Relaxed structures: Fm-3m Rb2TeCl6(110) on P63mc CdS(11-20)

2 cells of Rb2TeCl6(110) on 3 of CdS(11-20), with [1-10] along [1-100]; the film is strained by +0.2% and +0.0% in the plane and +0.1% along its normal. The learned potential PET-MAD placed the film on the substrate, for up to three pairs of terminations. DFT then relaxed up to 6 Å on each side of the interface, with the rest of the substrate held and the rest of the film rigid, and the same atoms of each slab alone.

The interface (54 Cd, 72 Cl, 24 Rb, 54 S and 12 Te atoms), relaxed in r2SCAN+rVV10:
216
Lattice="0 7.1867 0 -20.2823 0 0 0 0 53.76" pbc="T T F"
S -19.54 2.268 6.921
S -12.779 2.268 6.921
S -6.018 2.268 6.921
S -16.159 4.918 6.925
S -9.399 4.918 6.925
S -2.638 4.918 6.925
Cd -17.235 2.802 7.539
Cd -10.474 2.802 7.539
Cd -3.713 2.802 7.539
Cd -13.854 4.382 7.539
Cd -7.093 4.382 7.539
Cd -0.332 4.382 7.539
Cd -13.53 1.165 9.042
Cd -6.769 1.165 9.042
Cd -0.008 1.165 9.042
Cd -16.911 6.02 9.046
Cd -10.15 6.02 9.046
Cd -3.39 6.02 9.046
S -16.096 1.238 9.143
S -9.335 1.238 9.143
S -2.574 1.238 9.143
S -19.477 5.948 9.142
S -12.716 5.948 9.142
S -5.955 5.948 9.142
S -19.473 2.373 11.164
Cd -16.926 2.417 11.235
S -12.713 2.373 11.164
Cd -10.165 2.417 11.235
S -5.952 2.373 11.164
Cd -3.404 2.417 11.235
S -16.093 4.813 11.165
Cd -13.544 4.767 11.236
S -9.332 4.813 11.165
Cd -6.784 4.767 11.236
S -2.571 4.813 11.165
Cd -0.023 4.767 11.236
Cd -20.28 1.198 13.261
S -16.059 1.198 13.261
Cd -13.519 1.198 13.261
S -9.299 1.198 13.261
Cd -6.758 1.198 13.261
S -2.538 1.198 13.261
S -19.44 5.989 13.261
Cd -16.899 5.989 13.261
S -12.679 5.989 13.261
Cd -10.138 5.989 13.261
S -5.918 5.989 13.261
Cd -3.378 5.989 13.261
S -19.44 2.396 15.336
Cd -16.899 2.396 15.336
S -12.679 2.396 15.336
Cd -10.138 2.396 15.336
S -5.918 2.396 15.336
Cd -3.378 2.396 15.336
Cd -20.28 4.791 15.336
S -16.059 4.791 15.336
Cd -13.519 4.791 15.336
S -9.299 4.791 15.336
Cd -6.758 4.791 15.336
S -2.538 4.791 15.336
Cd -20.28 1.198 17.41
S -16.059 1.198 17.41
Cd -13.519 1.198 17.41
S -9.299 1.198 17.41
Cd -6.758 1.198 17.41
S -2.538 1.198 17.41
S -19.44 5.989 17.41
Cd -16.899 5.989 17.41
S -12.679 5.989 17.41
Cd -10.138 5.989 17.41
S -5.918 5.989 17.41
Cd -3.378 5.989 17.41
Cd -16.918 2.422 19.441
Cd -3.417 2.438 19.418
Cd -13.558 4.747 19.418
Cd -6.776 4.764 19.441
S -19.464 2.409 19.475
Cd -10.174 2.389 19.457
S -5.951 2.371 19.509
S -16.092 4.814 19.508
S -9.322 4.776 19.474
Cd -0.033 4.796 19.456
S -12.719 2.348 19.557
S -2.579 4.837 19.557
S -16.105 1.209 21.502
S -9.277 1.156 21.497
S -2.571 1.214 21.491
S -19.418 6.027 21.497
S -12.711 5.97 21.49
S -5.964 5.974 21.504
Cd -0.018 1.221 21.573
Cd -10.158 5.961 21.573
Cd -13.576 1.16 21.704
Cd -6.716 1.2 21.683
Cd -16.858 5.983 21.682
Cd -3.435 6.023 21.704
Cd -3.577 2.851 23.061
Cd -13.717 4.333 23.06
Cd -10.385 2.566 23.203
Cd -0.242 4.615 23.204
Cd -17.251 2.626 23.267
Cd -7.111 4.556 23.268
S -19.686 2.35 23.701
S -5.895 2.42 23.712
S -16.035 4.762 23.71
S -9.546 4.831 23.702
S -12.748 2.218 23.87
S -2.606 4.965 23.87
Cl -16.74 0.999 25.228
Cl -6.603 6.18 25.233
Cl -8.706 2.117 25.601
Cl -18.844 5.059 25.6
Cl -0.912 0.318 26.578
Cl -11.056 6.857 26.592
Rb -16.023 3.506 27.016
Rb -11.256 3.518 26.997
Rb -5.889 3.671 27.018
Rb -1.115 3.66 26.993
Te -18.686 7.183 26.973
Te -8.546 7.184 26.98
Cl -6.288 0.643 27.895
Cl -16.429 6.536 27.892
Cl -18.709 2.018 28.535
Cl -8.564 5.166 28.549
Cl -3.362 1.848 28.84
Cl -13.516 5.315 28.843
Cl -9.281 1.407 28.866
Cl -13.656 1.736 28.896
Cl -3.533 5.427 28.899
Cl -19.422 5.776 28.862
Cl -6.12 3.515 30.616
Cl -16.26 3.616 30.614
Te -13.711 3.567 30.674
Te -3.571 3.591 30.673
Rb -1.19 0.114 30.81
Cl -11.18 3.557 30.804
Cl -1.041 3.634 30.803
Rb -11.328 7.045 30.807
Rb -16.324 0.081 30.932
Rb -6.183 7.082 30.93
Cl -18.853 1.79 32.508
Cl -13.753 1.775 32.498
Cl -8.712 1.79 32.508
Cl -3.612 1.775 32.498
Cl -18.821 5.368 32.505
Cl -13.787 5.385 32.494
Cl -8.68 5.368 32.505
Cl -3.646 5.385 32.494
Cl -11.246 0.003 34.295
Cl -1.105 0.003 34.295
Rb -16.302 3.578 34.297
Rb -11.235 3.587 34.296
Rb -6.161 3.578 34.297
Rb -1.094 3.587 34.296
Te -18.84 7.172 34.296
Cl -16.293 7.163 34.298
Te -8.699 7.172 34.296
Cl -6.152 7.163 34.298
Cl -18.858 1.791 36.084
Cl -13.75 1.775 36.094
Cl -8.716 1.791 36.084
Cl -3.609 1.775 36.094
Cl -18.823 5.369 36.088
Cl -13.783 5.384 36.098
Cl -8.682 5.369 36.088
Cl -3.642 5.384 36.098
Cl -16.316 3.597 37.885
Te -13.769 3.578 37.886
Cl -11.222 3.57 37.888
Cl -6.175 3.597 37.885
Te -3.628 3.578 37.886
Cl -1.081 3.57 37.888
Rb -16.306 7.18 37.886
Rb -11.232 7.172 37.886
Rb -6.165 7.18 37.886
Rb -1.09 7.172 37.886
Cl -18.853 1.79 39.688
Cl -13.753 1.775 39.678
Cl -8.712 1.79 39.688
Cl -3.612 1.775 39.678
Cl -18.821 5.368 39.684
Cl -13.787 5.385 39.674
Cl -8.68 5.368 39.684
Cl -3.646 5.385 39.674
Cl -16.294 0.005 41.433
Cl -6.153 0.005 41.433
Cl -11.241 7.151 41.436
Cl -1.099 7.151 41.436
Rb -16.268 3.584 41.493
Rb -11.266 3.578 41.493
Rb -6.127 3.584 41.493
Rb -1.125 3.578 41.493
Te -18.837 7.173 41.476
Te -8.696 7.173 41.476
Cl -13.762 1.821 43.25
Cl -3.621 1.821 43.25
Cl -18.844 1.758 43.321
Cl -8.703 1.758 43.321
Cl -13.771 5.339 43.258
Cl -3.63 5.339 43.258
Cl -18.824 5.4 43.324
Cl -8.683 5.4 43.324
Rb -16.094 7.176 44.844
Rb -5.953 7.176 44.844
Rb -11.438 7.176 44.853
Rb -1.297 7.176 44.853
Cl -16.32 3.572 45.072
Cl -11.219 3.588 45.074
Cl -6.179 3.572 45.072
Cl -1.077 3.588 45.074
Te -13.769 3.578 45.173
Te -3.628 3.578 45.173
Cl -13.765 1.689 46.824
Cl -3.623 1.689 46.824
Cl -13.772 5.46 46.827
Cl -3.631 5.46 46.827

The strained slab of Fm-3m Rb2TeCl6(110) alone (72 Cl, 24 Rb and 12 Te atoms), relaxed in r2SCAN+rVV10:
108
Lattice="0 7.1867 0 -20.2823 0 0 0 0 34.56" pbc="T T F"
Cl -18.861 1.862 6.545
Cl -8.72 1.862 6.545
Cl -18.85 5.277 6.548
Cl -8.709 5.277 6.548
Te -18.85 7.166 8.199
Te -8.709 7.166 8.199
Cl -16.298 7.173 8.294
Cl -11.259 7.162 8.302
Cl -6.157 7.173 8.294
Cl -1.118 7.162 8.302
Rb -16.521 3.575 8.516
Rb -11.035 3.58 8.529
Rb -6.38 3.575 8.516
Rb -0.893 3.58 8.529
Cl -13.767 1.804 10.046
Cl -3.626 1.804 10.046
Cl -18.852 1.741 10.112
Cl -8.711 1.741 10.112
Cl -13.788 5.349 10.051
Cl -3.647 5.349 10.051
Cl -18.841 5.409 10.121
Cl -8.7 5.409 10.121
Cl -16.322 3.554 11.932
Te -13.779 3.575 11.897
Cl -11.235 3.593 11.938
Cl -6.181 3.554 11.932
Te -3.638 3.575 11.897
Cl -1.094 3.593 11.938
Rb -16.347 7.168 11.877
Rb -11.208 7.172 11.88
Rb -6.206 7.168 11.877
Rb -1.067 7.172 11.88
Cl -18.864 1.785 13.696
Cl -13.764 1.77 13.687
Cl -8.723 1.785 13.696
Cl -3.623 1.77 13.687
Cl -18.832 5.363 13.693
Cl -13.798 5.379 13.683
Cl -8.691 5.363 13.693
Cl -3.657 5.379 13.683
Rb -16.313 3.573 15.485
Rb -11.246 3.581 15.485
Rb -6.172 3.573 15.485
Rb -1.105 3.581 15.485
Te -18.851 7.166 15.485
Cl -16.304 7.158 15.486
Cl -11.257 7.185 15.484
Te -8.71 7.166 15.485
Cl -6.163 7.158 15.486
Cl -1.116 7.185 15.484
Cl -18.869 1.786 17.273
Cl -13.761 1.769 17.283
Cl -8.727 1.786 17.273
Cl -3.62 1.769 17.283
Cl -18.834 5.363 17.276
Cl -13.794 5.378 17.286
Cl -8.693 5.363 17.276
Cl -3.653 5.378 17.286
Cl -16.327 3.591 19.074
Te -13.78 3.573 19.075
Cl -11.233 3.565 19.076
Cl -6.186 3.591 19.074
Te -3.639 3.573 19.075
Cl -1.092 3.565 19.076
Rb -16.317 7.175 19.075
Rb -11.243 7.166 19.075
Rb -6.176 7.175 19.075
Rb -1.101 7.166 19.075
Cl -18.864 1.785 20.876
Cl -13.764 1.77 20.866
Cl -8.723 1.785 20.876
Cl -3.623 1.77 20.866
Cl -18.832 5.363 20.873
Cl -13.798 5.379 20.863
Cl -8.691 5.363 20.873
Cl -3.657 5.379 20.863
Cl -16.305 -0.001 22.622
Cl -6.164 -0.001 22.622
Cl -11.252 7.145 22.625
Cl -1.11 7.145 22.625
Rb -16.279 3.578 22.681
Rb -11.277 3.573 22.682
Rb -6.138 3.578 22.681
Rb -1.136 3.573 22.682
Te -18.848 7.168 22.664
Te -8.707 7.168 22.664
Cl -13.774 1.815 24.438
Cl -3.632 1.815 24.438
Cl -13.782 5.333 24.446
Cl -3.64 5.333 24.446
Cl -18.855 1.753 24.509
Cl -8.714 1.753 24.509
Cl -18.835 5.395 24.512
Cl -8.694 5.395 24.512
Rb -16.105 7.171 26.032
Rb -11.449 7.171 26.041
Rb -5.964 7.171 26.032
Rb -1.308 7.171 26.041
Cl -16.331 3.566 26.26
Cl -11.229 3.582 26.263
Cl -6.19 3.566 26.26
Cl -1.088 3.582 26.263
Te -13.78 3.572 26.361
Te -3.639 3.572 26.361
Cl -13.776 1.684 28.012
Cl -3.635 1.684 28.012
Cl -13.783 5.455 28.015
Cl -3.642 5.455 28.015
